Relaxed structures: amorphous DyYO3 on 4H-SiC

The learned potential PET-MAD made the insulator by melting and quenching. DFT then relaxed each cell, the stacks only partly.

A periodic stack with two interfaces, and hydrogen caps where the channel is cut (C120Dy18H24O66Si120Y18), relaxed in r2SCAN:
366
Lattice="9.2284 5.328 0 -9.2284 5.328 0 0 0 45.4268" pbc="T T T"
Si 1.526 2.649 0.04
Si -9.191 5.306 0.026
Si 3.069 5.269 0.03
C -3.064 1.814 0.627
C -0.003 1.758 0.632
C -1.525 4.445 0.615
C 4.638 4.442 0.624
C -4.602 4.474 0.601
C 7.685 4.454 0.57
C -6.116 7.124 0.581
C -3.035 7.121 0.589
C 0.016 7.103 0.58
C 3.128 7.078 0.607
C 1.57 9.735 0.61
C 1.535 4.42 0.66
Si -3.075 1.784 2.51
Si -0.005 1.773 2.514
Si -4.612 4.446 2.502
Si -1.537 4.438 2.503
Si 1.535 4.435 2.528
Si 4.619 4.438 2.509
Si 7.686 4.44 2.494
Si -6.141 7.108 2.494
Si -3.068 7.109 2.498
Si -0.002 7.104 2.494
Si 3.089 7.098 2.507
Si 1.547 9.76 2.506
C -1.538 0.888 3.142
C 1.538 0.888 3.142
C -6.152 3.552 3.142
C -3.076 3.552 3.142
C 0 3.552 3.142
C 3.076 3.552 3.142
C 6.152 3.552 3.142
C -4.614 6.216 3.142
C -1.538 6.216 3.142
C 1.538 6.216 3.142
C 4.614 6.216 3.142
C 0 8.88 3.142
Si -1.538 0.888 5.036
Si 1.538 0.888 5.036
Si -6.152 3.552 5.036
Si -3.076 3.552 5.036
Si 0 3.552 5.036
Si 3.076 3.552 5.036
Si 6.152 3.552 5.036
Si -4.614 6.216 5.036
Si -1.538 6.216 5.036
Si 1.538 6.216 5.036
Si 4.614 6.216 5.036
Si 0 8.88 5.036
C -3.076 1.776 5.666
C 0 1.776 5.666
C 3.076 1.776 5.666
C -7.69 4.44 5.666
C -4.614 4.44 5.666
C -1.538 4.44 5.666
C 1.538 4.44 5.666
C 4.614 4.44 5.666
C 7.69 4.44 5.666
C -3.076 7.104 5.666
C 0 7.104 5.666
C 3.076 7.104 5.666
Si -3.076 1.776 7.554
Si 0 1.776 7.554
Si 3.076 1.776 7.554
Si -7.69 4.44 7.554
Si -4.614 4.44 7.554
Si -1.538 4.44 7.554
Si 1.538 4.44 7.554
Si 4.614 4.44 7.554
Si 7.69 4.44 7.554
Si -3.076 7.104 7.554
Si 0 7.104 7.554
Si 3.076 7.104 7.554
C 0 0 8.178
C -4.614 2.664 8.178
C -1.538 2.664 8.178
C 1.538 2.664 8.178
C 4.614 2.664 8.178
C -6.152 5.328 8.178
C -3.076 5.328 8.178
C 0 5.328 8.178
C 3.076 5.328 8.178
C 6.152 5.328 8.178
C -1.538 7.992 8.178
C 1.538 7.992 8.178
Si 0 0 10.071
Si -4.614 2.664 10.071
Si -1.538 2.664 10.071
Si 1.538 2.664 10.071
Si 4.614 2.664 10.071
Si -6.152 5.328 10.071
Si -3.076 5.328 10.071
Si 0 5.328 10.071
Si 3.076 5.328 10.071
Si 6.152 5.328 10.071
Si -1.538 7.992 10.071
Si 1.538 7.992 10.071
C -3.076 1.776 10.702
C 0 1.776 10.702
C 3.076 1.776 10.702
C -7.69 4.44 10.702
C -4.614 4.44 10.702
C -1.538 4.44 10.702
C 1.538 4.44 10.702
C 4.614 4.44 10.702
C 7.69 4.44 10.702
C -3.076 7.104 10.702
C 0 7.104 10.702
C 3.076 7.104 10.702
H -3.076 1.776 11.772
H 0 1.776 11.772
H 3.076 1.776 11.772
H -7.69 4.44 11.772
H -4.614 4.44 11.772
H -1.538 4.44 11.772
H 1.538 4.44 11.772
H 4.614 4.44 11.772
H 7.69 4.44 11.772
H -3.076 7.104 11.772
H 0 7.104 11.772
H 3.076 7.104 11.772
H -3.076 1.776 15.632
H 0 1.776 15.632
H 3.076 1.776 15.632
H -7.69 4.44 15.632
H -4.614 4.44 15.632
H -1.538 4.44 15.632
H 1.538 4.44 15.632
H 4.614 4.44 15.632
H 7.69 4.44 15.632
H -3.076 7.104 15.632
H 0 7.104 15.632
H 3.076 7.104 15.632
C -3.076 1.776 16.702
C 0 1.776 16.702
C 3.076 1.776 16.702
C -7.69 4.44 16.702
C -4.614 4.44 16.702
C -1.538 4.44 16.702
C 1.538 4.44 16.702
C 4.614 4.44 16.702
C 7.69 4.44 16.702
C -3.076 7.104 16.702
C 0 7.104 16.702
C 3.076 7.104 16.702
Si 0 0 17.333
Si -4.614 2.664 17.333
Si -1.538 2.664 17.333
Si 1.538 2.664 17.333
Si 4.614 2.664 17.333
Si -6.152 5.328 17.333
Si -3.076 5.328 17.333
Si 0 5.328 17.333
Si 3.076 5.328 17.333
Si 6.152 5.328 17.333
Si -1.538 7.992 17.333
Si 1.538 7.992 17.333
C 0 0 19.227
C -4.614 2.664 19.227
C -1.538 2.664 19.227
C 1.538 2.664 19.227
C 4.614 2.664 19.227
C -6.152 5.328 19.227
C -3.076 5.328 19.227
C 0 5.328 19.227
C 3.076 5.328 19.227
C 6.152 5.328 19.227
C -1.538 7.992 19.227
C 1.538 7.992 19.227
Si -3.076 1.776 19.85
Si 0 1.776 19.85
Si 3.076 1.776 19.85
Si -7.69 4.44 19.85
Si -4.614 4.44 19.85
Si -1.538 4.44 19.85
Si 1.538 4.44 19.85
Si 4.614 4.44 19.85
Si 7.69 4.44 19.85
Si -3.076 7.104 19.85
Si 0 7.104 19.85
Si 3.076 7.104 19.85
C -3.076 1.776 21.738
C 0 1.776 21.738
C 3.076 1.776 21.738
C -7.69 4.44 21.738
C -4.614 4.44 21.738
C -1.538 4.44 21.738
C 1.538 4.44 21.738
C 4.614 4.44 21.738
C 7.69 4.44 21.738
C -3.076 7.104 21.738
C 0 7.104 21.738
C 3.076 7.104 21.738
Si -1.538 0.888 22.369
Si 1.538 0.888 22.369
Si -6.152 3.552 22.369
Si -3.076 3.552 22.369
Si 0 3.552 22.369
Si 3.076 3.552 22.369
Si 6.152 3.552 22.369
Si -4.614 6.216 22.369
Si -1.538 6.216 22.369
Si 1.538 6.216 22.369
Si 4.614 6.216 22.369
Si 0 8.88 22.369
C -1.538 0.888 24.262
C 1.538 0.888 24.262
C -6.152 3.552 24.262
C -3.076 3.552 24.262
C 0 3.552 24.262
C 3.076 3.552 24.262
C 6.152 3.552 24.262
C -4.614 6.216 24.262
C -1.538 6.216 24.262
C 1.538 6.216 24.262
C 4.614 6.216 24.262
C 0 8.88 24.262
Si -3.074 1.776 24.904
Si -0.002 1.773 24.887
Si -4.62 4.438 24.884
Si -1.537 4.436 24.9
Si 1.54 4.436 24.902
Si 4.605 4.44 24.9
Si -6.15 7.097 24.887
Si -3.082 7.106 24.892
Si -0.006 7.101 24.919
Si 3.071 7.113 24.903
Si -1.548 9.761 24.898
Si 1.538 9.766 24.897
C -0.006 1.758 26.776
C -4.633 4.433 26.758
C -1.545 4.429 26.806
C 1.535 4.421 26.802
C 4.572 4.448 26.797
C 7.647 4.422 26.794
C -6.151 7.08 26.765
C -3.108 7.104 26.785
C 3.052 7.137 26.81
C 6.151 7.103 26.814
C 1.521 9.769 26.79
C -0.029 7.091 26.851
Si -1.518 2.645 27.42
Si 1.556 2.616 27.388
Si -4.614 2.683 27.411
Si 4.572 2.663 27.404
Si -6.154 5.317 27.443
Si -3.112 5.319 27.36
Si 6.105 5.32 27.431
Si 3.04 5.367 27.424
Si 1.497 8.017 27.446
Si -0.036 10.631 27.369
Si 0.004 5.288 27.453
Si -1.597 7.981 27.455
O 1.604 2.485 29.015
O -3.18 5.304 28.999
O -0.109 10.548 29.006
O -4.552 2.748 29.069
O -1.419 2.656 29.105
O 4.55 2.686 29.059
O 0.078 5.197 29.103
O -6.161 5.274 29.069
O 6.023 5.291 29.066
O 3.013 5.543 29.067
O -1.712 7.943 29.124
O 1.416 8.067 29.126
Y -2.905 3.557 30.303
Y 0.512 3.354 30.477
Dy 4.159 4.388 30.468
Dy -7.736 5.14 30.499
Dy 7.581 5.109 30.538
Y -3.415 6.916 30.455
Dy -0.192 6.97 30.45
Y 3.073 7.458 30.484
O -1.772 5.508 31.269
O 0.08 1.329 31.448
O 6.079 3.65 31.393
O 4.594 6.311 31.544
O -0.143 9.054 31.542
O 2.394 3.716 31.712
O 1.422 6.563 31.849
O -6.335 3.938 31.915
O -2.404 2.895 32.343
O -3.927 6.641 32.771
Y 1.841 4.891 33.432
Dy -2.084 4.955 33.447
Dy 5.121 7.191 33.412
Dy 1.121 8.305 33.385
Dy -2.668 8.425 33.458
Dy -0.396 1.54 33.639
Y -5.65 5.482 33.615
O -0.994 7.159 33.784
O -0.136 3.803 33.92
O -7.911 5.258 34
O 6.808 5.816 34.117
O -4.169 3.993 34.176
O 2.943 6.802 34.174
O 2.65 4.191 35.337
O 0.821 8.281 35.609
O -3.052 8.415 35.581
O -2.071 5.231 35.746
O -5.581 6.106 35.759
O -0.224 1.483 35.894
Dy -1.076 7.288 36.195
Y 4.132 3.034 36.342
Dy -0.557 3.72 36.434
Y -4.137 4.382 36.401
Y -8.08 4.93 36.385
Y 6.871 5.806 36.379
Y 2.646 6.401 36.377
O 0.531 5.737 36.856
O 3.385 8.424 36.923
O -2.575 2.719 37.069
O 4.752 5.272 37.076
O -0.943 9.774 37.311
O 3.892 2.635 38.513
O -1.451 7.087 38.457
O -4.208 4.773 38.637
O -0.503 3.864 38.685
O -7.611 4.793 38.771
O 2.513 6.32 38.883
Y 0.301 5.825 39.05
Dy 3.26 8.464 39.124
Dy -2.589 3.431 39.279
Y 4.491 5.146 39.314
Y -0.851 9.119 39.422
Dy -3.502 6.808 39.519
Y -6.817 6.715 39.602
O 5.147 7.236 39.817
O 6.269 3.633 40.061
O -2.556 5.178 40.857
O -0.029 7.43 40.916
O 1.356 2.428 41.085
O -5.194 6.613 41.059
O 8.457 5.019 41.314
O 2.972 8.734 41.388
O 4.17 4.819 41.469
Dy 6.355 4.093 42.345
Y 0.897 9.04 42.322
Dy -4.66 4.804 42.398
Dy 3.036 3.154 42.483
Y -1.293 6.103 42.501
Y -0.155 1.657 42.555
Dy 3.595 6.755 42.566
O -1.481 8.055 43.641
O 4.822 2.795 43.707
O -6.187 5.369 43.738
O 1.449 2.581 43.831
O -1.52 2.676 43.757
O -4.571 2.839 43.751
O 2.995 5.117 43.824
O 0.048 5.257 43.78
O -3.02 5.422 43.758
O 6.023 5.552 43.77
O 1.724 7.754 43.778
O 0.13 10.566 43.81
Si -4.574 2.709 45.411
Si -1.534 2.679 45.384
Si -6.152 5.346 45.381
Si -3.045 5.346 45.415
Si 0.028 5.299 45.408
Si 6.134 5.397 45.407
Si 1.595 7.933 45.42
Si -4.548 8.018 45.374
Si -1.507 8.013 45.36

A periodic stack with two interfaces, and hydrogen caps where the channel is cut (C120Dy18H24O66Si120Y18), relaxed in r2SCAN:
366
Lattice="9.2284 5.328 0 -9.2284 5.328 0 0 0 45.2" pbc="T T T"
Si 6.21 5.345 0.008
Si -1.541 8.028 0.002
Si 4.595 7.965 0.013
Si 3.122 5.323 0.064
Si 1.558 7.96 0.09
C -0.016 1.776 0.545
C -3.075 1.785 0.632
C 3.068 1.795 0.561
C -7.667 4.429 0.629
C -4.61 4.444 0.6
C -1.553 4.448 0.579
C 4.657 4.439 0.624
C 1.526 4.46 0.579
C -3.087 7.119 0.6
C -0.012 7.109 0.637
C -1.508 9.782 0.65
C 3.085 7.085 0.689
Si -3.074 1.777 2.51
Si -0.006 1.775 2.478
Si 3.076 1.78 2.484
Si -7.687 4.439 2.519
Si -4.612 4.442 2.501
Si -1.542 4.44 2.493
Si 1.532 4.443 2.495
Si 4.627 4.436 2.514
Si 7.697 4.443 2.519
Si -3.082 7.106 2.498
Si -0.005 7.102 2.517
Si 3.08 7.099 2.543
C -1.538 0.888 3.142
C 1.538 0.888 3.142
C -6.152 3.552 3.142
C -3.076 3.552 3.142
C 0 3.552 3.142
C 3.076 3.552 3.142
C 6.152 3.552 3.142
C -4.614 6.216 3.142
C -1.538 6.216 3.142
C 1.538 6.216 3.142
C 4.614 6.216 3.142
C 0 8.88 3.142
Si -1.538 0.888 5.036
Si 1.538 0.888 5.036
Si -6.152 3.552 5.036
Si -3.076 3.552 5.036
Si 0 3.552 5.036
Si 3.076 3.552 5.036
Si 6.152 3.552 5.036
Si -4.614 6.216 5.036
Si -1.538 6.216 5.036
Si 1.538 6.216 5.036
Si 4.614 6.216 5.036
Si 0 8.88 5.036
C -3.076 1.776 5.666
C 0 1.776 5.666
C 3.076 1.776 5.666
C -7.69 4.44 5.666
C -4.614 4.44 5.666
C -1.538 4.44 5.666
C 1.538 4.44 5.666
C 4.614 4.44 5.666
C 7.69 4.44 5.666
C -3.076 7.104 5.666
C 0 7.104 5.666
C 3.076 7.104 5.666
Si -3.076 1.776 7.554
Si 0 1.776 7.554
Si 3.076 1.776 7.554
Si -7.69 4.44 7.554
Si -4.614 4.44 7.554
Si -1.538 4.44 7.554
Si 1.538 4.44 7.554
Si 4.614 4.44 7.554
Si 7.69 4.44 7.554
Si -3.076 7.104 7.554
Si 0 7.104 7.554
Si 3.076 7.104 7.554
C 0 0 8.178
C -4.614 2.664 8.178
C -1.538 2.664 8.178
C 1.538 2.664 8.178
C 4.614 2.664 8.178
C -6.152 5.328 8.178
C -3.076 5.328 8.178
C 0 5.328 8.178
C 3.076 5.328 8.178
C 6.152 5.328 8.178
C -1.538 7.992 8.178
C 1.538 7.992 8.178
Si 0 0 10.071
Si -4.614 2.664 10.071
Si -1.538 2.664 10.071
Si 1.538 2.664 10.071
Si 4.614 2.664 10.071
Si -6.152 5.328 10.071
Si -3.076 5.328 10.071
Si 0 5.328 10.071
Si 3.076 5.328 10.071
Si 6.152 5.328 10.071
Si -1.538 7.992 10.071
Si 1.538 7.992 10.071
C -3.076 1.776 10.702
C 0 1.776 10.702
C 3.076 1.776 10.702
C -7.69 4.44 10.702
C -4.614 4.44 10.702
C -1.538 4.44 10.702
C 1.538 4.44 10.702
C 4.614 4.44 10.702
C 7.69 4.44 10.702
C -3.076 7.104 10.702
C 0 7.104 10.702
C 3.076 7.104 10.702
H -3.076 1.776 11.772
H 0 1.776 11.772
H 3.076 1.776 11.772
H -7.69 4.44 11.772
H -4.614 4.44 11.772
H -1.538 4.44 11.772
H 1.538 4.44 11.772
H 4.614 4.44 11.772
H 7.69 4.44 11.772
H -3.076 7.104 11.772
H 0 7.104 11.772
H 3.076 7.104 11.772
H -3.076 1.776 15.632
H 0 1.776 15.632
H 3.076 1.776 15.632
H -7.69 4.44 15.632
H -4.614 4.44 15.632
H -1.538 4.44 15.632
H 1.538 4.44 15.632
H 4.614 4.44 15.632
H 7.69 4.44 15.632
H -3.076 7.104 15.632
H 0 7.104 15.632
H 3.076 7.104 15.632
C -3.076 1.776 16.702
C 0 1.776 16.702
C 3.076 1.776 16.702
C -7.69 4.44 16.702
C -4.614 4.44 16.702
C -1.538 4.44 16.702
C 1.538 4.44 16.702
C 4.614 4.44 16.702
C 7.69 4.44 16.702
C -3.076 7.104 16.702
C 0 7.104 16.702
C 3.076 7.104 16.702
Si 0 0 17.333
Si -4.614 2.664 17.333
Si -1.538 2.664 17.333
Si 1.538 2.664 17.333
Si 4.614 2.664 17.333
Si -6.152 5.328 17.333
Si -3.076 5.328 17.333
Si 0 5.328 17.333
Si 3.076 5.328 17.333
Si 6.152 5.328 17.333
Si -1.538 7.992 17.333
Si 1.538 7.992 17.333
C 0 0 19.227
C -4.614 2.664 19.227
C -1.538 2.664 19.227
C 1.538 2.664 19.227
C 4.614 2.664 19.227
C -6.152 5.328 19.227
C -3.076 5.328 19.227
C 0 5.328 19.227
C 3.076 5.328 19.227
C 6.152 5.328 19.227
C -1.538 7.992 19.227
C 1.538 7.992 19.227
Si -3.076 1.776 19.85
Si 0 1.776 19.85
Si 3.076 1.776 19.85
Si -7.69 4.44 19.85
Si -4.614 4.44 19.85
Si -1.538 4.44 19.85
Si 1.538 4.44 19.85
Si 4.614 4.44 19.85
Si 7.69 4.44 19.85
Si -3.076 7.104 19.85
Si 0 7.104 19.85
Si 3.076 7.104 19.85
C -3.076 1.776 21.738
C 0 1.776 21.738
C 3.076 1.776 21.738
C -7.69 4.44 21.738
C -4.614 4.44 21.738
C -1.538 4.44 21.738
C 1.538 4.44 21.738
C 4.614 4.44 21.738
C 7.69 4.44 21.738
C -3.076 7.104 21.738
C 0 7.104 21.738
C 3.076 7.104 21.738
Si -1.538 0.888 22.369
Si 1.538 0.888 22.369
Si -6.152 3.552 22.369
Si -3.076 3.552 22.369
Si 0 3.552 22.369
Si 3.076 3.552 22.369
Si 6.152 3.552 22.369
Si -4.614 6.216 22.369
Si -1.538 6.216 22.369
Si 1.538 6.216 22.369
Si 4.614 6.216 22.369
Si 0 8.88 22.369
C -1.538 0.888 24.262
C 1.538 0.888 24.262
C -6.152 3.552 24.262
C -3.076 3.552 24.262
C 0 3.552 24.262
C 3.076 3.552 24.262
C 6.152 3.552 24.262
C -4.614 6.216 24.262
C -1.538 6.216 24.262
C 1.538 6.216 24.262
C 4.614 6.216 24.262
C 0 8.88 24.262
Si 0.002 1.779 24.896
Si 3.071 1.779 24.904
Si -4.615 4.439 24.907
Si -1.546 4.436 24.899
Si 1.546 4.439 24.9
Si 4.614 4.434 24.909
Si -3.076 7.098 24.907
Si 0.003 7.111 24.876
Si 3.082 7.1 24.893
Si 6.152 7.098 24.902
Si -1.542 9.761 24.884
Si 1.536 9.764 24.876
C 0.015 7.117 26.745
C 1.524 9.756 26.745
C 0 1.783 26.804
C 3.057 1.778 26.802
C -4.627 4.435 26.813
C -1.551 4.427 26.809
C 1.551 4.447 26.816
C 4.616 4.412 26.815
C -3.073 7.081 26.819
C 3.098 7.094 26.791
C 6.152 7.082 26.793
C -1.547 9.745 26.759
Si -0.005 5.355 27.341
Si -0.019 10.636 27.329
Si -1.56 2.64 27.422
Si -6.202 5.32 27.411
Si -3.092 5.305 27.449
Si 3.109 5.332 27.429
Si -4.621 7.952 27.443
Si -1.523 7.977 27.405
Si 1.565 7.992 27.38
Si 4.63 7.98 27.428
Si 1.535 2.674 27.455
Si 6.168 5.295 27.45
O -6.313 5.349 29.019
O 9.15 5.298 28.969
O -0.025 5.463 28.963
O -1.426 7.913 29.05
O 1.656 8.019 29.022
O -4.563 2.639 29.077
O -1.605 2.583 29.082
O 1.443 2.776 29.142
O 6.177 5.202 29.062
O 3.167 5.359 29.124
O -4.64 7.849 29.094
O -3.117 5.265 29.154
Y -0.032 1.617 30.325
Dy 0.121 8.916 30.311
Dy 4.831 4.272 30.428
Y 1.376 4.663 30.393
Dy -4.907 5.902 30.436
Dy -1.457 6.138 30.468
Y 3.149 7.302 30.607
Dy -3.086 3.023 30.67
O -0.527 4.171 31.306
O 1.014 7.032 31.416
O -5.181 3.777 31.499
O 5.293 6.405 31.515
O -8.335 5.293 31.574
O 3.012 4.654 31.793
O -4.7 7.624 31.864
O -1.515 8.022 31.881
O -2.968 5.261 31.952
O -1.152 1.776 32.337
Y -3.023 7.09 33.209
Dy 6.461 5.953 33.318
Y 3.24 3.229 33.397
Y -1.163 3.944 33.383
Y 0.242 7.895 33.44
Y 0.803 0.822 33.521
Y -5.13 4.065 33.674
O 0.924 3.07 33.933
O -3.189 2.729 33.967
O 5.283 4.024 34.041
O -6.188 6.059 33.955
O -0.95 6.173 34.016
O -0.744 10.055 34.08
O 2.3 8.198 34.172
O -3.515 5.536 34.949
O 3.196 2.954 35.748
O -1.141 3.955 36.076
Dy -5.235 6.234 36.128
O -0.047 7.987 36.052
Y -3.099 2.916 36.168
Dy 1.044 3.236 36.228
O 6.522 5.976 36.246
Y -1.586 6.281 36.197
O -5.199 3.682 36.324
Y 4.821 4.356 36.264
Dy -0.722 10.133 36.286
O 0.764 1.066 36.391
Dy 2.213 7.629 36.358
O -3.4 7.613 36.824
O 2.892 5.579 36.872
O -0.847 6.037 38.244
O -5.412 5.993 38.347
O -3.181 2.943 38.419
O 1.916 8.488 38.371
O 1.094 3.312 38.481
O 5.033 4.434 38.489
O -0.744 10.135 38.52
Dy -5.319 3.893 38.874
Dy 0.901 1.077 39.012
Y 6.62 6.059 39.026
Dy -1.231 3.977 39.112
Dy 2.9 4.589 39.087
Dy -3.908 7.619 39.099
Y -0.222 7.955 39.19
O -0.888 1.905 39.874
O -2.197 7.837 40.298
O 3.775 2.979 40.521
O -2.096 4.728 40.848
O 3.078 5.662 40.837
O -5.434 4.004 40.992
O -7.872 5.933 41.039
O 6.185 6.026 41.049
O 0.51 7.559 41.162
Dy -1.643 6.617 42.136
Y -1.167 1.027 42.235
Y -3.578 3.691 42.233
Dy 4.788 4.727 42.179
Y 1.798 9.392 42.155
Y 2.917 1.815 42.277
Dy 1.642 6.087 42.414
O -1.71 2.684 43.467
O 1.482 2.744 43.474
O 4.565 2.777 43.462
O -6.177 5.322 43.523
O -3.092 5.405 43.494
O -0.117 5.457 43.495
O 0.135 10.512 43.518
O 3.24 5.311 43.619
O 6.351 5.373 43.573
O 4.531 7.915 43.601
O -1.579 8.078 43.595
O 1.652 7.856 43.656
Si -1.578 2.678 45.138
Si 1.509 2.693 45.123
Si 4.624 2.689 45.135
Si -6.145 5.324 45.188
Si -3.089 5.359 45.163
Si -0.037 5.355 45.161
Si 0.031 10.616 45.172
